Relaxed structures: C2/c Y2SiO5(10-1) on P-4m2 InGaSb2(100) [zincblende (110)]

2 cells of Y2SiO5(10-1) on 6 of InGaSb2(100), with [101] along [001]; the film is strained by +2.3% and −0.5% in the plane and −0.5% along its normal. The learned potential PET-MAD placed the film on the substrate, for up to three pairs of terminations. DFT then relaxed up to 6 Å on each side of the interface, with the rest of the substrate held and the rest of the film rigid, and the same atoms of each slab alone.

The interface (30 Ga, 30 In, 160 O, 60 Sb, 32 Si and 64 Y atoms), relaxed in r2SCAN+rVV10:
376
Lattice="0 12.7764 0 -13.3339 0 0 0 0 56" pbc="T T F"
Sb -8.892 1.559 7.265
Sb -4.447 1.559 7.265
Sb -0.003 1.559 7.265
Sb -8.892 7.947 7.265
Sb -4.447 7.947 7.265
Sb -0.003 7.947 7.265
Ga -11.115 2.757 8.126
Ga -6.67 2.757 8.126
Ga -2.225 2.757 8.126
Ga -11.115 9.146 8.126
Ga -6.67 9.146 8.126
Ga -2.225 9.146 8.126
In -13.331 0.079 9.698
In -8.887 0.079 9.698
In -4.442 0.079 9.698
In -13.331 6.468 9.698
In -8.887 6.468 9.698
In -4.442 6.468 9.698
Sb -11.112 4.736 9.858
Sb -6.668 4.736 9.858
Sb -2.223 4.736 9.858
Sb -11.112 11.124 9.858
Sb -6.668 11.124 9.858
Sb -2.223 11.124 9.858
Sb -8.889 1.708 12.026
Sb -4.445 1.708 12.026
Sb 0 1.708 12.026
Ga -11.112 3.194 12.026
Ga -6.667 3.194 12.026
Ga -2.222 3.194 12.026
Sb -8.889 8.096 12.026
Sb -4.445 8.096 12.026
Sb 0 8.096 12.026
Ga -11.112 9.582 12.026
Ga -6.667 9.582 12.026
Ga -2.222 9.582 12.026
In -8.889 0 14.248
In -4.445 0 14.248
In 0 0 14.248
Sb -11.112 4.681 14.248
Sb -6.667 4.681 14.248
Sb -2.222 4.681 14.248
In -8.889 6.388 14.248
In -4.445 6.388 14.248
In 0 6.388 14.248
Sb -11.112 11.069 14.248
Sb -6.667 11.069 14.248
Sb -2.222 11.069 14.248
Sb -8.889 1.708 16.47
Sb -4.445 1.708 16.47
Sb 0 1.708 16.47
Ga -11.112 3.194 16.47
Ga -6.667 3.194 16.47
Ga -2.222 3.194 16.47
Sb -8.889 8.096 16.47
Sb -4.445 8.096 16.47
Sb 0 8.096 16.47
Ga -11.112 9.582 16.47
Ga -6.667 9.582 16.47
Ga -2.222 9.582 16.47
In -8.889 0 18.693
In -4.445 0 18.693
In 0 0 18.693
Sb -11.112 4.681 18.693
Sb -6.667 4.681 18.693
Sb -2.222 4.681 18.693
In -8.889 6.388 18.693
In -4.445 6.388 18.693
In 0 6.388 18.693
Sb -11.112 11.069 18.693
Sb -6.667 11.069 18.693
Sb -2.222 11.069 18.693
Sb -8.889 1.708 20.915
Sb -4.445 1.708 20.915
Sb 0 1.708 20.915
Ga -11.112 3.194 20.915
Ga -6.667 3.194 20.915
Ga -2.222 3.194 20.915
Sb -8.889 8.096 20.915
Sb -4.445 8.096 20.915
Sb 0 8.096 20.915
Ga -11.112 9.582 20.915
Ga -6.667 9.582 20.915
Ga -2.222 9.582 20.915
In -13.325 0.035 23.145
Sb -11.09 4.679 23.136
Sb -6.732 4.669 23.126
Sb -2.217 4.724 23.081
In -4.481 6.348 23.096
In -8.903 6.423 23.144
Sb -11.138 11.067 23.136
Sb -6.678 11.112 23.081
Sb -2.162 11.057 23.126
In -4.413 12.735 23.096
In -8.905 0.036 23.233
In -13.324 6.424 23.232
Sb -4.569 1.841 25.169
Sb -4.328 8.231 25.17
Sb 0.001 1.866 25.282
Ga -10.963 3.11 25.294
Ga -2.305 3.238 25.265
Sb -8.898 8.253 25.282
Ga -11.268 9.497 25.294
Ga -6.593 9.626 25.265
Ga -6.805 3.308 25.427
Ga -2.091 9.697 25.427
Sb -8.846 1.506 25.665
Sb -0.051 7.894 25.665
In -4.459 6.371 27.155
In -4.442 12.757 27.155
In -0.088 0.112 27.396
In -8.812 6.499 27.397
Sb -2.497 4.4 27.64
Sb -10.79 4.47 27.566
Sb -6.406 10.788 27.64
Sb -11.445 10.858 27.565
Sb -6.661 4.702 27.673
In -0.037 5.642 27.742
Sb -2.238 11.091 27.673
In -8.864 12.031 27.743
O -0.276 1.704 29.04
O -8.629 8.093 29.041
O -4.403 1.114 29.123
O -6.991 1.868 29.095
O -4.503 7.503 29.123
O -1.915 8.255 29.095
O -11.008 1.21 29.449
O -11.232 7.599 29.45
Y -9.014 2.092 29.647
Y -13.227 8.48 29.647
Y -2.365 1.837 29.746
Y -6.541 8.226 29.747
O -0.021 6.1 29.899
O -8.884 12.489 29.9
Si -5.712 1.635 30.019
Si -3.195 8.024 30.019
Si -12.395 1.695 30.147
Si -9.845 8.083 30.148
O -6.614 6.113 30.185
O -2.293 12.501 30.185
Y -4.622 5.228 30.459
Y -11.275 5.414 30.502
Y -4.285 11.616 30.459
Y -10.965 11.801 30.502
O -5.224 2.951 30.887
O -12.207 3.108 30.942
O -3.681 9.34 30.887
O -10.032 9.497 30.943
O -5.903 0.331 30.998
O -3.003 6.72 30.998
O -12.642 0.39 31.122
O -9.598 6.779 31.123
O -9.348 3.987 31.346
O -12.892 10.374 31.345
O -2.658 4.028 31.426
O -6.249 10.414 31.424
O -8.36 1.651 31.734
O -0.547 8.04 31.734
O -1.669 1.673 31.827
Y -1.111 5.865 31.84
O -7.236 8.06 31.829
Y -7.795 12.254 31.841
Y -7.753 5.864 31.966
Y -1.153 12.252 31.967
Si -8.83 2.965 32.531
O -5.401 5.441 32.489
O -12.157 5.523 32.46
Si -0.075 9.353 32.529
O -3.506 11.829 32.489
O -10.083 11.91 32.461
Si -2.154 2.997 32.59
Si -6.752 9.385 32.59
Y -5.323 3.334 33.218
Y -12.029 3.36 33.21
Y -10.21 9.747 33.211
Y -3.581 9.722 33.218
O -7.605 3.747 33.274
O -0.932 3.783 33.323
O -1.3 10.136 33.274
O -7.973 10.172 33.323
O -9.95 2.588 33.63
O -12.289 8.976 33.629
O -3.264 2.593 33.694
O -5.641 8.982 33.694
O -12.322 1.234 33.947
O -5.653 1.226 33.942
O -9.918 7.621 33.949
O -3.253 7.613 33.944
O -8.032 0.101 34.244
O -0.874 6.487 34.246
O -1.379 0.077 34.278
Y -10.267 0.334 34.333
Y -3.628 0.308 34.332
O -7.527 6.463 34.279
Y -11.974 6.723 34.332
Y -5.278 6.697 34.331
Si -6.735 0.715 35.042
Si -0.068 0.715 35.042
Si -8.837 7.102 35.044
Si -2.17 7.102 35.044
O -12.138 4.551 35.096
O -5.471 4.551 35.096
O -10.1 10.939 35.096
O -3.433 10.939 35.096
Y -7.76 4.182 35.578
Y -1.093 4.182 35.578
Y -7.812 10.569 35.578
Y -1.145 10.569 35.578
O -9.439 5.77 35.785
O -2.772 5.77 35.785
O -12.798 12.156 35.779
O -6.131 12.156 35.779
O -7.097 1.949 36.023
O -0.43 1.949 36.023
O -8.474 8.338 36.023
O -1.807 8.338 36.023
O -10.432 0.643 36.591
O -3.765 0.643 36.591
O -11.807 7.032 36.591
O -5.14 7.032 36.591
O -9.464 3.211 36.831
O -2.797 3.211 36.831
O -12.774 9.601 36.831
O -6.107 9.601 36.831
Y -11.145 4.801 37.036
Y -4.478 4.801 37.036
Y -11.094 11.187 37.037
Y -4.427 11.187 37.037
O -6.766 4.43 37.519
O -0.099 4.43 37.519
O -8.806 10.817 37.519
O -2.139 10.817 37.519
Si -10.068 1.878 37.571
Si -3.401 1.878 37.571
Si -12.172 8.267 37.571
Si -5.505 8.267 37.571
Y -6.962 2.245 38.272
Y -0.294 2.245 38.272
O -11.372 2.517 38.338
O -4.705 2.517 38.338
Y -8.611 8.633 38.27
Y -1.944 8.633 38.27
O -10.868 8.908 38.339
O -4.201 8.908 38.339
O -9.024 1.369 38.717
O -2.357 1.369 38.717
O -13.217 7.758 38.714
O -6.55 7.758 38.714
O -13.215 0.076 38.939
O -6.548 0.076 38.939
O -9.026 6.466 38.935
O -2.359 6.466 38.935
O -11.375 5.319 39.316
O -4.708 5.319 39.316
O -10.865 11.705 39.319
O -4.198 11.705 39.319
Y -6.962 5.59 39.383
Y -0.295 5.59 39.383
Y -8.611 11.979 39.383
Y -1.944 11.979 39.383
O -6.767 3.406 40.136
O -0.1 3.406 40.136
Si -10.069 5.958 40.082
Si -3.402 5.958 40.082
O -8.804 9.794 40.136
O -2.137 9.794 40.136
Si -12.17 12.345 40.084
Si -5.503 12.345 40.084
Y -11.145 3.035 40.619
Y -4.478 3.035 40.619
Y -11.093 9.425 40.619
Y -4.426 9.425 40.619
O -9.464 4.623 40.82
O -2.797 4.623 40.82
O -12.773 11.013 40.826
O -6.106 11.013 40.826
O -11.807 0.805 41.063
O -5.14 0.805 41.063
O -10.43 7.192 41.063
O -3.763 7.192 41.063
O -7.098 5.886 41.632
O -0.432 5.886 41.632
O -8.473 12.275 41.632
O -1.806 12.275 41.632
O -9.441 2.068 41.871
O -2.774 2.068 41.871
O -12.798 8.455 41.871
O -6.131 8.455 41.871
Y -7.76 3.653 42.077
Y -1.093 3.653 42.077
Y -7.811 10.045 42.077
Y -1.144 10.045 42.077
Si -8.838 0.734 42.611
Si -2.171 0.734 42.611
O -12.14 3.284 42.559
O -5.473 3.284 42.559
Si -6.734 7.121 42.611
Si -0.067 7.121 42.611
O -10.099 9.674 42.559
O -3.432 9.674 42.559
Y -11.945 1.1 43.311
Y -5.278 1.1 43.311
Y -10.295 7.489 43.312
Y -3.628 7.489 43.312
O -7.535 1.374 43.379
O -0.868 1.374 43.379
O -8.039 7.76 43.379
O -1.372 7.76 43.379
O -9.893 0.229 43.739
O -3.226 0.229 43.739
O -12.349 6.616 43.741
O -5.682 6.616 43.741
O -9.929 5.313 44.006
O -3.262 5.313 44.006
O -12.314 11.7 43.998
O -5.647 11.7 43.998
O -7.579 4.147 44.36
O -0.912 4.147 44.36
O -7.996 10.536 44.358
O -1.329 10.536 44.358
Y -11.986 4.472 44.475
Y -5.319 4.472 44.475
Y -10.255 10.859 44.474
Y -3.588 10.859 44.474
Si -8.863 4.82 45.13
Si -2.196 4.82 45.13
Si -6.71 11.209 45.125
Si -0.043 11.209 45.125
O -12.164 2.283 45.162
O -5.497 2.283 45.162
O -10.073 8.671 45.162
O -3.406 8.671 45.162
Y -7.855 1.934 45.667
Y -1.188 1.934 45.667
Y -7.713 8.32 45.665
Y -1.046 8.32 45.665
O -9.471 3.566 45.978
O -2.804 3.566 45.978
O -8.426 6.076 46.043
O -1.759 6.076 46.043
O -12.767 9.955 45.973
O -6.1 9.955 45.973
O -7.143 12.465 46.04
O -0.476 12.465 46.04
O -9.599 0.946 46.734
O -2.932 0.946 46.734
O -12.634 7.335 46.732
O -5.968 7.335 46.732
O -11.892 4.702 46.759
O -5.225 4.702 46.759
O -10.341 11.089 46.758
O -3.674 11.089 46.758
Y -11.32 2.433 47.088
Y -4.653 2.433 47.088
Y -10.915 8.822 47.088
Y -4.248 8.822 47.088
O -6.808 2.013 47.584
O -0.141 2.013 47.584
O -8.761 8.403 47.582
O -2.094 8.403 47.582
Si -12.219 6.034 47.673
Si -5.552 6.034 47.673
Si -10.016 12.421 47.673
Si -3.349 12.421 47.673
Y -6.9 0.017 48.171
Y -0.233 0.017 48.171
Y -8.669 6.41 48.175
Y -2.002 6.41 48.175
O -11.408 0.239 48.325
O -4.74 0.239 48.325
O -10.829 6.631 48.326
O -4.162 6.631 48.326
O -6.717 5.736 48.741
O -0.05 5.736 48.741
O -8.851 12.122 48.743
O -2.184 12.122 48.743

The strained slab of C2/c Y2SiO5(10-1) alone (160 O, 32 Si and 64 Y atoms), relaxed in r2SCAN+rVV10:
256
Lattice="0 12.7764 0 -13.3339 0 0 0 0 33.6" pbc="T T F"
O -6.72 2.088 6.882
O -0.052 2.088 6.882
O -8.855 8.478 6.882
O -2.188 8.478 6.882
O -10.827 1.215 7.299
O -4.16 1.216 7.299
O -11.415 7.606 7.3
O -4.748 7.606 7.3
Y -8.664 1.409 7.459
Y -1.997 1.409 7.459
Y -6.911 7.798 7.46
Y -0.244 7.798 7.46
Si -12.219 1.799 7.954
Si -5.552 1.799 7.954
Si -10.021 8.188 7.954
Si -3.354 8.188 7.954
O -6.81 5.808 8.057
O -0.143 5.807 8.057
O -8.763 12.196 8.058
O -2.097 12.196 8.057
Y -11.328 5.396 8.549
Y -4.661 5.396 8.549
Y -10.912 11.783 8.549
Y -4.245 11.783 8.549
O -12.639 0.491 8.884
O -5.971 0.491 8.884
O -11.905 3.129 8.871
O -5.238 3.129 8.871
O -9.601 6.879 8.883
O -2.934 6.878 8.882
O -10.334 9.517 8.873
O -3.667 9.517 8.873
O -8.431 1.745 9.592
O -1.764 1.745 9.592
O -9.474 4.258 9.644
O -2.807 4.258 9.644
O -7.144 8.132 9.594
O -0.477 8.132 9.594
O -12.769 10.645 9.639
O -6.101 10.645 9.64
Y -7.86 5.897 9.972
Y -1.193 5.897 9.973
Y -7.713 12.286 9.972
Y -1.046 12.286 9.972
Si -8.868 3.007 10.501
Si -2.201 3.007 10.501
O -12.171 5.546 10.472
O -5.504 5.546 10.472
Si -6.704 9.396 10.5
Si -0.037 9.396 10.5
O -10.07 11.933 10.472
O -3.403 11.933 10.472
Y -11.987 3.355 11.158
Y -5.32 3.355 11.158
Y -10.25 9.743 11.16
Y -3.583 9.743 11.16
O -7.581 3.687 11.265
O -0.914 3.687 11.265
O -7.99 10.075 11.266
O -1.323 10.075 11.266
O -9.932 2.516 11.626
O -3.265 2.516 11.627
O -12.306 8.905 11.625
O -5.639 8.905 11.625
O -12.347 1.208 11.88
O -5.681 1.208 11.88
O -9.89 7.595 11.883
O -3.223 7.595 11.883
O -8.044 0.077 12.251
O -1.377 0.077 12.251
Y -10.288 0.333 12.323
Y -3.622 0.333 12.323
O -7.528 6.463 12.252
O -0.861 6.463 12.252
Y -11.951 6.722 12.322
Y -5.284 6.722 12.322
Si -6.734 0.706 13.014
Si -0.067 0.706 13.014
Si -8.836 7.094 13.016
Si -2.169 7.094 13.016
O -12.137 4.543 13.067
O -5.47 4.543 13.067
O -10.099 10.931 13.068
O -3.432 10.931 13.068
Y -7.759 4.174 13.55
Y -1.092 4.174 13.55
Y -7.811 10.56 13.55
Y -1.144 10.56 13.55
O -9.439 5.761 13.757
O -2.772 5.761 13.757
O -12.797 12.148 13.751
O -6.13 12.148 13.751
O -7.096 1.941 13.995
O -0.429 1.941 13.995
O -8.473 8.33 13.994
O -1.806 8.33 13.994
O -10.431 0.635 14.563
O -3.764 0.635 14.563
O -11.806 7.024 14.563
O -5.139 7.024 14.563
O -9.463 3.203 14.803
O -2.796 3.203 14.803
O -12.774 9.593 14.803
O -6.106 9.593 14.803
Y -11.144 4.793 15.008
Y -4.477 4.793 15.008
Y -11.093 11.178 15.009
Y -4.426 11.178 15.009
Si -10.067 1.87 15.543
Si -3.4 1.87 15.543
O -6.765 4.422 15.49
O -0.098 4.422 15.49
Si -12.171 8.259 15.543
Si -5.504 8.259 15.543
O -8.806 10.809 15.49
O -2.139 10.809 15.49
Y -6.961 2.237 16.244
Y -0.294 2.237 16.244
Y -8.611 8.625 16.242
Y -1.944 8.625 16.242
O -11.371 2.509 16.31
O -4.704 2.509 16.31
O -10.867 8.899 16.311
O -4.2 8.899 16.311
O -9.023 1.361 16.688
O -2.356 1.361 16.688
O -13.216 7.75 16.686
O -6.549 7.75 16.686
O -13.214 0.068 16.911
O -6.547 0.068 16.911
O -9.025 6.457 16.907
O -2.358 6.457 16.907
O -11.374 5.311 17.288
O -4.707 5.311 17.288
O -10.864 11.697 17.29
O -4.197 11.697 17.29
Y -6.962 5.582 17.355
Y -0.295 5.582 17.355
Y -8.61 11.97 17.355
Y -1.943 11.97 17.355
O -6.766 3.397 18.108
O -0.099 3.397 18.108
Si -10.068 5.95 18.054
Si -3.401 5.95 18.054
O -8.804 9.786 18.108
O -2.137 9.786 18.108
Si -12.17 12.337 18.056
Si -5.503 12.337 18.056
Y -11.145 3.027 18.59
Y -4.478 3.027 18.59
Y -11.092 9.417 18.59
Y -4.425 9.417 18.59
O -9.464 4.615 18.791
O -2.797 4.615 18.791
O -12.772 11.005 18.797
O -6.105 11.005 18.797
O -11.806 0.797 19.035
O -5.139 0.797 19.035
O -10.429 7.184 19.035
O -3.762 7.184 19.035
O -7.098 5.878 19.603
O -0.431 5.878 19.603
O -8.473 12.267 19.603
O -1.806 12.267 19.603
O -9.44 2.059 19.843
O -2.773 2.059 19.843
O -12.797 8.447 19.843
O -6.13 8.447 19.843
Y -7.76 3.645 20.049
Y -1.093 3.645 20.049
Y -7.81 10.036 20.048
Y -1.143 10.036 20.048
O -12.139 3.276 20.53
O -5.472 3.276 20.53
O -10.098 9.665 20.53
O -3.431 9.665 20.53
Si -8.837 0.726 20.583
Si -2.17 0.726 20.583
Si -6.733 7.113 20.583
Si -0.066 7.113 20.583
Y -11.944 1.092 21.282
Y -5.277 1.092 21.282
Y -10.294 7.48 21.284
Y -3.627 7.48 21.284
O -7.534 1.366 21.351
O -0.867 1.366 21.351
O -8.038 7.752 21.35
O -1.371 7.752 21.35
O -9.892 0.22 21.71
O -3.225 0.22 21.71
O -12.348 6.608 21.712
O -5.681 6.608 21.712
O -9.928 5.305 21.978
O -3.261 5.305 21.978
O -12.313 11.692 21.97
O -5.646 11.692 21.97
O -7.578 4.139 22.331
O -0.911 4.139 22.331
O -7.995 10.528 22.33
O -1.328 10.528 22.33
Y -11.985 4.463 22.447
Y -5.318 4.463 22.447
Y -10.254 10.851 22.446
Y -3.587 10.851 22.446
O -12.164 2.275 23.134
O -5.497 2.275 23.134
Si -8.862 4.812 23.102
Si -2.195 4.812 23.102
O -10.073 8.663 23.134
O -3.406 8.663 23.134
Si -6.709 11.201 23.097
Si -0.042 11.201 23.097
Y -7.854 1.926 23.638
Y -1.187 1.926 23.638
Y -7.713 8.311 23.637
Y -1.046 8.311 23.637
O -9.47 3.558 23.95
O -2.803 3.558 23.95
O -12.766 9.947 23.945
O -6.099 9.947 23.945
O -8.425 6.068 24.015
O -1.758 6.068 24.015
O -7.142 12.457 24.011
O -0.475 12.457 24.011
O -9.598 0.938 24.706
O -2.931 0.938 24.706
O -11.891 4.694 24.731
O -5.224 4.694 24.731
O -12.634 7.327 24.703
O -5.967 7.327 24.703
O -10.34 11.081 24.73
O -3.673 11.081 24.73
Y -11.319 2.425 25.059
Y -4.652 2.425 25.059
Y -10.914 8.814 25.06
Y -4.247 8.814 25.06
O -6.807 2.005 25.555
O -0.14 2.005 25.555
Si -12.218 6.026 25.645
Si -5.551 6.026 25.645
O -8.761 8.395 25.554
O -2.094 8.395 25.554
Si -10.015 12.413 25.645
Si -3.349 12.413 25.645
Y -6.899 0.009 26.143
Y -0.232 0.009 26.143
Y -8.668 6.402 26.146
Y -2.001 6.402 26.146
O -11.407 0.231 26.297
O -4.74 0.231 26.297
O -10.828 6.623 26.298
O -4.161 6.623 26.298
O -6.716 5.728 26.712
O -0.049 5.728 26.712
O -8.851 12.114 26.714
O -2.184 12.114 26.714
